Relaxed structures: K4CdBi2

Films of K4CdBi2 with (11-20) faces were cut to different thicknesses. Each has the bulk's composition, and bare surfaces. Indices refer to the conventional cell of the ordered crystal (R-3m). The in-plane lattice was held at the bulk's, and all atoms relaxed.

K4CdBi2 (R-3m), relaxed in HSE06:
{"group": "R-3m", "cell": {"a": 6.184, "c": 30.334}, "sites": [["Bi", "6c", 0, 0, 0.0904], ["Cd", "3a", 0, 0, 0], ["K", "6c", 0, 0, 0.2091], ["K", "6c", 0, 0, 0.3904]]}

The (11-20) surface of K4CdBi2 (R-3m), 6.1 Å film, relaxed in HSE06:
14
Lattice="10.7235 -0.0114 0 -3.555 10.1031 0 0 0 16.0429" pbc="T T F"
K 8.327 1.586 6.36
K 3.097 3.034 6.442
K 4.072 7.058 6.442
K -1.159 8.506 6.36
Bi 6.289 4.378 6.995
Cd -1.777 5.052 7.005
Bi 0.88 5.714 6.995
Cd 0 0 9.038
Bi 2.657 0.662 9.048
Bi 4.511 9.429 9.048
K 5.849 2.007 9.601
K 1.319 8.085 9.601
K 0.619 3.455 9.683
K 6.55 6.637 9.683

The (11-20) surface of K4CdBi2 (R-3m), 6.1 Å film, relaxed in PBEsol:
14
Lattice="10.5857 -0.0001 0 -3.4988 9.9434 0 0 0 16.0429" pbc="T T F"
K 8.298 1.583 6.395
K 3.058 2.968 6.442
K 4.029 6.975 6.442
K -1.211 8.361 6.395
Bi 6.197 4.308 6.995
Cd -1.749 4.972 7.027
Bi 0.89 5.635 6.995
Cd 0 0 9.016
Bi 2.639 0.663 9.048
Bi 4.448 9.28 9.048
K 5.778 2.003 9.601
K 0.538 3.389 9.648
K 6.549 6.554 9.648
K 1.309 7.94 9.601

The (11-20) surface of K4CdBi2 (R-3m), 6.1 Å film, relaxed in r2SCAN:
14
Lattice="10.6828 -0.003 0 -3.5336 10.0424 0 0 0 16.0429" pbc="T T F"
K 8.392 1.645 6.355
K 3.113 2.994 6.447
K 4.037 7.045 6.447
K -1.242 8.395 6.355
Bi 6.26 4.393 7.008
Bi 0.889 5.646 7.008
Cd -1.767 5.021 7.064
Cd 0 0 8.979
Bi 2.656 0.625 9.035
Bi 4.493 9.414 9.035
K 5.803 2.024 9.596
K 1.346 8.016 9.596
K 0.524 3.374 9.688
K 6.625 6.666 9.688

The (11-20) surface of K4CdBi2 (R-3m), 9.1 Å film, relaxed in HSE06:
21
Lattice="10.7235 -0.0114 0 -3.555 10.1031 0 0 0 19.0859" pbc="T T F"
Cd -1.777 5.052 6.385
K 3.016 3.116 6.513
Bi 6.332 4.196 6.491
Bi 0.837 5.896 6.491
K 4.152 6.976 6.513
K 8.394 1.412 6.632
K -1.226 8.68 6.632
Cd 0 0 9.543
Bi 2.601 0.846 9.543
K 5.878 2.232 9.543
K 0.334 3.962 9.543
K 6.835 6.13 9.543
K 1.291 7.86 9.543
Bi 4.567 9.246 9.543
K 8.394 1.412 12.454
K -1.226 8.68 12.454
K 3.016 3.116 12.573
Bi 6.332 4.196 12.595
Bi 0.837 5.896 12.595
K 4.152 6.976 12.573
Cd -1.777 5.052 12.701

The (11-20) surface of K4CdBi2 (R-3m), 9.1 Å film, relaxed in PBEsol:
21
Lattice="10.5857 -0.0001 0 -3.4988 9.9434 0 0 0 19.0859" pbc="T T F"
Bi 6.239 4.138 6.528
Cd -1.749 4.972 6.464
Bi 0.848 5.805 6.528
K 2.981 3.045 6.557
K 4.106 6.898 6.557
K 8.373 1.434 6.682
K -1.286 8.509 6.682
Cd 0 0 9.543
Bi 2.587 0.833 9.543
K 5.81 2.207 9.543
K 0.296 3.883 9.543
K 6.791 6.06 9.543
K 1.277 7.736 9.543
Bi 4.5 9.111 9.543
K 8.373 1.434 12.404
K -1.286 8.509 12.404
K 2.981 3.045 12.529
K 4.106 6.898 12.529
Bi 6.239 4.138 12.558
Cd -1.749 4.972 12.622
Bi 0.848 5.805 12.558

The (11-20) surface of K4CdBi2 (R-3m), 9.1 Å film, relaxed in r2SCAN:
21
Lattice="10.6828 -0.003 0 -3.5336 10.0424 0 0 0 19.0859" pbc="T T F"
Cd -1.767 5.021 6.435
K 3.025 3.078 6.519
Bi 6.305 4.189 6.516
Bi 0.844 5.851 6.516
K 4.124 6.961 6.519
K 8.456 1.45 6.638
K -1.307 8.589 6.638
Cd 0 0 9.543
Bi 2.598 0.833 9.543
K 5.859 2.212 9.543
K 0.295 3.907 9.543
K 6.855 6.132 9.543
K 1.291 7.827 9.543
Bi 4.551 9.206 9.543
K 8.456 1.45 12.448
K -1.307 8.589 12.448
K 3.025 3.078 12.567
Bi 6.305 4.189 12.57
Bi 0.844 5.851 12.57
K 4.124 6.961 12.567
Cd -1.767 5.021 12.651

The (11-20) surface of K4CdBi2 (R-3m), 12.2 Å film, relaxed in HSE06:
28
Lattice="10.7235 -0.0114 0 -3.555 10.1031 0 0 0 22.1288" pbc="T T F"
K 8.373 1.412 6.51
K 3.021 3.113 6.481
Cd -1.777 5.052 6.524
K 4.148 6.979 6.481
K -1.205 8.679 6.51
Bi 6.331 4.205 6.631
Bi 0.838 5.886 6.631
Cd 0 0 9.34
Bi 2.602 0.854 9.327
Bi 4.566 9.238 9.327
K 5.943 2.162 9.612
K 0.386 3.91 9.608
K 6.783 6.182 9.608
K 1.225 7.929 9.612
K 8.561 1.13 12.521
K 3.003 2.878 12.517
K 4.166 7.214 12.517
K -1.392 8.961 12.521
Bi 6.344 4.186 12.801
Cd -1.777 5.052 12.789
Bi 0.825 5.905 12.801
Bi 2.615 0.835 15.498
Bi 4.553 9.257 15.498
Cd 0 0 15.605
K 5.925 1.927 15.648
K 0.573 3.628 15.619
K 6.596 6.464 15.619
K 1.243 8.164 15.648

The (11-20) surface of K4CdBi2 (R-3m), 12.2 Å film, relaxed in PBEsol:
28
Lattice="10.5857 -0.0001 0 -3.4988 9.9434 0 0 0 22.1288" pbc="T T F"
K 2.983 3.048 6.539
K 4.104 6.896 6.539
K 8.359 1.433 6.591
Cd -1.749 4.972 6.62
K -1.272 8.51 6.591
Bi 6.239 4.143 6.696
Bi 0.848 5.8 6.696
Cd 0 0 9.369
Bi 2.584 0.847 9.354
Bi 4.503 9.096 9.354
K 5.871 2.135 9.642
K 0.322 3.829 9.634
K 6.765 6.115 9.634
K 1.216 7.808 9.642
K 8.514 1.143 12.495
K 2.965 2.836 12.487
K 4.122 7.107 12.487
K -1.427 8.8 12.495
Bi 6.252 4.124 12.774
Cd -1.749 4.972 12.76
Bi 0.835 5.819 12.774
Bi 2.597 0.829 15.433
Bi 4.49 9.115 15.433
Cd 0 0 15.509
K 0.477 3.538 15.538
K 6.61 6.405 15.538
K 5.854 1.924 15.59
K 1.233 8.019 15.59

The (11-20) surface of K4CdBi2 (R-3m), 12.2 Å film, relaxed in r2SCAN:
28
Lattice="10.6828 -0.003 0 -3.5336 10.0424 0 0 0 22.1288" pbc="T T F"
K 8.444 1.456 6.535
K 3.029 3.08 6.494
K 4.12 6.959 6.494
K -1.295 8.584 6.535
Cd -1.767 5.021 6.581
Bi 6.305 4.198 6.661
Bi 0.844 5.842 6.661
Bi 2.597 0.844 9.34
Bi 4.552 9.195 9.34
Cd 0 0 9.359
K 5.913 2.151 9.624
K 0.324 3.858 9.623
K 6.825 6.182 9.623
K 1.236 7.889 9.624
K 8.592 1.16 12.506
K 3.003 2.867 12.505
K 4.146 7.172 12.505
K -1.442 8.879 12.506
Bi 6.319 4.174 12.789
Cd -1.767 5.021 12.769
Bi 0.83 5.866 12.789
Cd 0 0 15.548
Bi 2.611 0.82 15.467
Bi 4.538 9.219 15.467
K 5.887 1.938 15.635
K 0.472 3.563 15.594
K 6.677 6.477 15.594
K 1.262 8.101 15.635

The (11-20) surface of K4CdBi2 (R-3m), 15.2 Å film, relaxed in HSE06:
35
Lattice="10.7235 -0.0114 0 -3.555 10.1031 0 0 0 25.1718" pbc="T T F"
Cd -1.777 5.052 6.409
K 8.397 1.404 6.534
K 3.022 3.115 6.453
Bi 6.334 4.192 6.515
Bi 0.835 5.9 6.515
K 4.146 6.977 6.453
K -1.228 8.687 6.534
Cd 0 0 9.416
Bi 2.598 0.867 9.395
Bi 4.571 9.224 9.395
K 5.934 2.171 9.534
K 0.385 3.925 9.508
K 6.784 6.167 9.508
K 1.234 7.921 9.534
K 8.469 1.11 12.586
K 2.954 2.936 12.586
Bi 6.351 4.154 12.586
Cd -1.777 5.052 12.586
Bi 0.818 5.938 12.586
K 4.214 7.156 12.586
K -1.301 8.982 12.586
K 5.934 2.171 15.638
K 1.234 7.921 15.638
K 0.385 3.925 15.664
K 6.784 6.167 15.664
Cd 0 0 15.755
Bi 2.598 0.867 15.777
Bi 4.571 9.224 15.777
K 8.397 1.404 18.638
K -1.228 8.687 18.638
K 3.022 3.115 18.719
Bi 6.334 4.192 18.657
Bi 0.835 5.9 18.657
K 4.146 6.977 18.719
Cd -1.777 5.052 18.763

The (11-20) surface of K4CdBi2 (R-3m), 15.2 Å film, relaxed in PBEsol:
35
Lattice="10.5857 -0.0001 0 -3.4988 9.9434 0 0 0 25.1718" pbc="T T F"
K 2.982 3.051 6.542
Cd -1.749 4.972 6.528
K 4.104 6.893 6.542
K 8.379 1.423 6.636
Bi 6.243 4.128 6.601
Bi 0.844 5.815 6.601
K -1.292 8.52 6.636
Bi 2.579 0.862 9.446
Bi 4.508 9.081 9.446
Cd 0 0 9.466
K 5.864 2.14 9.582
K 0.323 3.847 9.559
K 6.764 6.097 9.559
K 1.223 7.803 9.582
K 8.45 1.134 12.586
K 2.92 2.886 12.586
Bi 6.26 4.092 12.586
Cd -1.749 4.972 12.586
Bi 0.827 5.852 12.586
K 4.167 7.058 12.586
K -1.363 8.809 12.586
K 5.864 2.14 15.59
K 0.323 3.847 15.613
K 6.764 6.097 15.613
K 1.223 7.803 15.59
Cd 0 0 15.706
Bi 2.579 0.862 15.725
Bi 4.508 9.081 15.725
K 8.379 1.423 18.536
K -1.292 8.52 18.536
K 2.982 3.051 18.629
Bi 6.243 4.128 18.57
Cd -1.749 4.972 18.644
Bi 0.844 5.815 18.57
K 4.104 6.893 18.629

The (11-20) surface of K4CdBi2 (R-3m), 15.2 Å film, relaxed in r2SCAN:
35
Lattice="10.6828 -0.003 0 -3.5336 10.0424 0 0 0 25.1718" pbc="T T F"
K 3.028 3.083 6.476
Cd -1.767 5.021 6.473
K 4.122 6.957 6.476
K 8.461 1.443 6.562
Bi 6.309 4.183 6.557
Bi 0.84 5.857 6.557
K -1.312 8.596 6.562
Cd 0 0 9.438
Bi 2.592 0.86 9.413
Bi 4.557 9.179 9.413
K 0.322 3.874 9.534
K 6.827 6.166 9.534
K 5.907 2.155 9.55
K 1.242 7.885 9.55
K 8.523 1.14 12.586
K 2.959 2.916 12.586
Bi 6.328 4.135 12.586
Cd -1.767 5.021 12.586
Bi 0.821 5.904 12.586
K 4.19 7.123 12.586
K -1.374 8.9 12.586
K 5.907 2.155 15.622
K 0.322 3.874 15.638
K 6.827 6.166 15.638
K 1.242 7.885 15.622
Cd 0 0 15.734
Bi 2.592 0.86 15.758
Bi 4.557 9.179 15.758
K 8.461 1.443 18.609
Bi 6.309 4.183 18.615
Bi 0.84 5.857 18.615
K -1.312 8.596 18.609
K 3.028 3.083 18.696
Cd -1.767 5.021 18.699
K 4.122 6.957 18.696
